Relaxed structures from a DFT study of the aqueous cleavage of the Ge-N bond of Ge(OH)3-NHGeH3 (a cluster model of germanium oxynitride) by HCl; 3 further explicit waters, its parts already together

They can include metastable forms and fragments. Learned potentials proposed many of the starting structures.

The reactants' complex (1 Cl, 2 Ge, 14 H, 1 N and 6 O atoms, singlet), relaxed in B3LYP-D4 in a continuum of water:
24
pbc="F F F"
O -1.227 -1.742 -2.664
Ge -0.727 -1.029 -1.128
O -1.759 -1.79 0.065
O 1.015 -1.187 -0.926
N -1.1 0.861 -1.177
Ge -0.006 2.016 -2.344
Cl -0.62 2.146 1.703
O 1.413 -1.645 2.881
O -1.229 -0.875 2.496
O 1.888 0.404 1.078
H -0.695 -1.433 -3.416
H -1.571 -1.463 0.999
H 1.376 -0.595 -0.21
H -1.019 1.248 -0.204
H 0.061 1.249 -3.664
H 1.324 2.117 -1.603
H -0.806 3.315 -2.401
H 1.601 -2.484 2.432
H 1.729 -0.95 2.26
H -2.089 0.978 -1.441
H -1.096 0.087 2.335
H -0.322 -1.21 2.699
H 1.168 1.051 1.285
H 2.691 0.93 0.944

The products' complex (1 Cl, 2 Ge, 14 H, 1 N and 6 O atoms, singlet), relaxed in B3LYP-D4 in a continuum of water:
24
pbc="F F F"
O -2.511 2.661 0.853
Ge -1.621 1.41 -0.096
O -2.408 -0.182 -0.436
O -0.083 1.889 -0.931
N 1.534 -0.445 -1.213
Ge 2.882 -0.484 0.198
Cl -2.812 2.278 -2.078
O -0.718 0.657 1.333
O -0.585 -2.288 -0.701
O -0.141 -1.908 2.021
H -2.277 2.549 1.79
H 1.955 -0.576 -2.139
H -0.288 2.338 -1.768
H 0.811 -1.191 -1.079
H 2.21 0.197 1.386
H 3.17 -1.97 0.405
H 4.055 0.303 -0.388
H -3.02 -0.089 -1.184
H 0.02 1.216 1.619
H -0.338 -0.96 1.804
H -1.278 -1.589 -0.71
H 1.021 0.462 -1.21
H 0.796 -1.917 2.268
H -0.376 -2.362 0.258

An intermediate (1 Cl, 2 Ge, 14 H, 1 N and 6 O atoms, singlet), relaxed in B3LYP-D4 in a continuum of water:
24
pbc="F F F"
O -0.756 1.123 -1.783
Ge -0.626 1.557 -0.038
O 0.313 3.01 0.447
O -1.415 0.514 1.209
N 1.025 0.458 0.121
Ge 1.743 0.084 1.89
Cl -2.634 2.875 -0.205
O 0.565 -0.937 -3.151
O -1.478 -2.22 0.838
O 0.711 -2.406 -0.762
H 0.106 -0.17 -2.747
H -0.257 3.795 0.475
H -2.306 0.836 1.42
H 0.881 -0.462 -0.331
H 0.992 -1.157 2.366
H 3.236 -0.167 1.656
H 1.467 1.33 2.731
H -2.3 -2.426 0.367
H -0.084 -2.436 -0.171
H 0.677 -1.545 -2.392
H -1.497 -1.242 0.97
H -1.534 1.534 -2.193
H 1.755 0.923 -0.43
H 1.415 -2.872 -0.288
